Relaxed point defects in Tl2Ir2O7 (P3121)

Each is one defect in a periodic cell, named by the atoms that it adds and removes. Nearby atoms may have rearranged, and its site needn't be the most stable one. Unless it was free, the lattice is the bulk crystal's, which may come from another functional.

One O vacancy (Ir36O125Tl36, net moment 23.2 μB), relaxed in r2SCAN:
197
Lattice="0 0 -17.7691 10.8502 6.2644 -17.7691 10.8502 -6.2644 17.7691" pbc="T T T"
O 11.748 5.325 -30.498
O 9.899 4.056 -28.598
O 13.243 4.605 -28.556
O 7.839 3.513 -27.037
O 15.075 3.496 -27.02
Ir 9.654 4.2 -26.664
Ir 13.273 4.187 -26.646
O 11.475 4.881 -26.3
O 13.348 3.751 -24.713
O 9.419 4.345 -24.727
Tl 9.639 2.296 -23.709
Tl 16.875 2.287 -23.716
Tl 11.465 5.221 -23.688
O 11.798 2.851 -22.678
O 7.477 2.921 -22.643
O 14.722 2.915 -22.645
O 9.652 3.466 -21.396
O 11.752 5.042 -21.101
Ir 7.846 3.14 -20.731
Ir 11.461 3.137 -20.745
Ir 15.072 3.155 -20.73
O 8.129 1.234 -20.397
O 11.146 1.231 -20.355
O 15.367 1.252 -20.375
O 3.899 1.248 -20.313
O 18.372 1.231 -20.332
O 6.04 2.819 -20.064
O 13.269 2.807 -20.092
O 8.229 3.394 -18.805
O 11.131 3.385 -18.826
O 15.412 3.45 -18.793
Tl 4.061 0.928 -17.789
Tl 11.3 0.933 -17.791
Tl 18.536 0.932 -17.79
Tl 7.869 1.03 -17.758
Tl 15.122 1.196 -17.812
Ir 9.694 4.207 -17.774
Tl 13.256 4.005 -17.738
O 11.224 5.028 -16.855
O 5.798 1.892 -16.756
O 13.014 1.946 -16.758
O 9.732 2.516 -16.755
O 16.995 2.53 -16.764
O 10.264 0.341 -15.456
O 17.528 0.356 -15.484
O 3.032 0.336 -15.449
O 7.858 1.365 -15.181
O 15.077 1.451 -15.215
O 13.568 3.987 -15.177
Ir 6.039 2.045 -14.825
Ir 9.65 2.073 -14.821
Ir 13.26 2.073 -14.824
Ir 16.874 2.064 -14.835
Tl 11.438 5.188 -14.785
O 12.906 0.163 -14.469
O 5.724 0.135 -14.435
O 20.175 0.131 -14.438
O 11.453 2.76 -14.431
O 9.025 3.807 -14.165
O 3.81 -0.903 -12.856
O 15.387 -0.926 -12.93
O 18.253 -0.915 -12.886
O 16.83 1.63 -12.928
O 9.617 1.654 -12.904
O 6.28 2.195 -12.883
O 13.514 2.197 -12.883
O 11.05 -0.9 -12.843
O 8.128 -0.938 -12.729
Tl 13.316 -0.046 -11.979
Ir 16.806 -0.032 -11.903
Tl 11.639 3.024 -11.851
Ir 2.382 0.001 -11.836
Tl 6.007 0.017 -11.835
Ir 9.611 -0.001 -11.838
Tl 20.473 -0.012 -11.841
Tl 8.003 3.218 -11.838
Tl 15.248 3.211 -11.845
O 15.333 0.886 -10.988
O 8.129 0.935 -10.946
O 6.275 -2.203 -10.823
O 13.511 -2.187 -10.833
O 9.624 -1.659 -10.785
O 16.819 -1.677 -10.827
O 3.82 0.906 -10.838
O 11.041 0.899 -10.831
O 18.239 0.873 -10.843
O 5.425 2.451 -9.524
O 12.655 2.454 -9.539
O 20.188 -0.146 -9.261
O 11.456 -2.763 -9.25
O 5.723 -0.149 -9.243
O 12.956 -0.144 -9.233
Ir 6.037 -2.069 -8.887
Ir 9.652 -2.08 -8.871
Ir 13.272 -2.06 -8.894
Ir 16.878 -2.08 -8.888
Ir 4.222 1.068 -8.901
Tl 7.842 1.068 -8.884
Ir 11.456 1.058 -8.9
Tl 15.057 1.063 -8.91
Ir 18.677 1.054 -8.911
O 7.858 -1.379 -8.526
O 15.088 -1.378 -8.54
O 9.961 2.279 -8.528
O 17.184 2.273 -8.528
O 17.505 -0.353 -8.254
O 3.024 -0.332 -8.252
O 10.273 -0.35 -8.229
O 5.803 -1.922 -6.952
O 13.037 -1.926 -6.955
O 11.844 1.245 -6.983
O 19.077 1.248 -6.992
O 4.591 1.261 -6.976
O 9.73 -2.51 -6.933
O 16.95 -2.503 -6.942
O 14.832 1.249 -6.829
O 7.587 1.262 -6.822
Tl 13.272 -3.965 -5.93
Tl 7.846 -1.044 -5.921
Tl 15.074 -1.036 -5.905
Tl 4.056 -0.928 -5.906
Tl 11.306 -0.915 -5.917
Tl 18.522 -0.926 -5.916
Ir 6.041 2.075 -5.92
Ir 13.291 2.062 -5.923
O 5.977 0.328 -5.025
O 13.221 0.328 -5.008
O 20.445 0.316 -5.027
O 8.17 -3.422 -4.905
O 11.091 -3.358 -4.852
O 15.402 -3.406 -4.881
O 2.395 0.298 -4.888
O 9.64 0.281 -4.9
O 16.872 0.289 -4.879
O 6.033 -2.784 -3.609
O 13.272 -2.783 -3.585
O 3.909 -1.203 -3.328
O 8.135 -1.227 -3.333
O 11.162 -1.21 -3.298
O 15.364 -1.215 -3.304
O 18.379 -1.216 -3.304
Ir 7.839 -3.128 -2.969
Ir 2.4 0.017 -2.954
Tl 6.02 0.011 -2.962
Ir 9.639 0.005 -2.964
Tl 20.486 0.014 -2.963
Ir 11.464 -3.117 -2.944
Ir 15.075 -3.107 -2.929
Tl 13.249 0.01 -2.907
Ir 16.863 0.006 -2.942
O 11.747 -5.02 -2.597
O 9.649 -3.452 -2.304
O 7.497 -2.87 -1.057
O 11.797 -2.86 -0.994
O 14.766 -2.816 -0.98
O 2.38 -0.267 -1.017
O 9.627 -0.277 -1.033
O 16.83 -0.282 -0.998
O 5.998 -0.297 -0.896
O 20.478 -0.309 -0.9
O 13.346 -0.322 -0.788
Tl 11.456 -5.22 0.025
Tl 9.634 -2.284 0.04
Tl 17.02 -2.329 -0.014
Ir 6.064 -2.042 -0.001
Ir 13.259 -2.082 0.054
O 7.607 -1.237 0.912
O 9.417 -4.348 1.033
O 13.293 -3.793 1.017
O 19.088 -1.237 1.033
O 11.768 -1.298 1.056
O 4.604 -1.246 1.059
O 17.246 -2.337 2.536
Tl 14.966 -1.139 2.549
O 11.454 -4.914 2.623
O 9.925 -2.292 2.626
Ir 9.636 -4.216 2.978
Ir 13.252 -4.216 2.959
Ir 4.219 -1.066 2.978
Tl 7.822 -1.088 2.984
Ir 11.421 -1.069 2.979
Ir 18.67 -1.073 2.953
O 15.068 -3.559 3.308
O 7.825 -3.52 3.345
O 5.419 -2.467 3.612
O 12.575 -2.501 3.603
O 13.24 -4.602 4.883
O 9.878 -4.082 4.913
Tl 15.223 -3.163 5.797
Tl 8.002 -3.234 5.922
Tl 11.615 -3.048 5.95
O 11.749 -5.334 6.83
O 9.003 -3.8 8.221
Tl 11.48 -5.209 8.894
O 13.582 -3.975 9.231
O 11.222 -5.007 10.954
Ir 9.666 -4.199 11.848
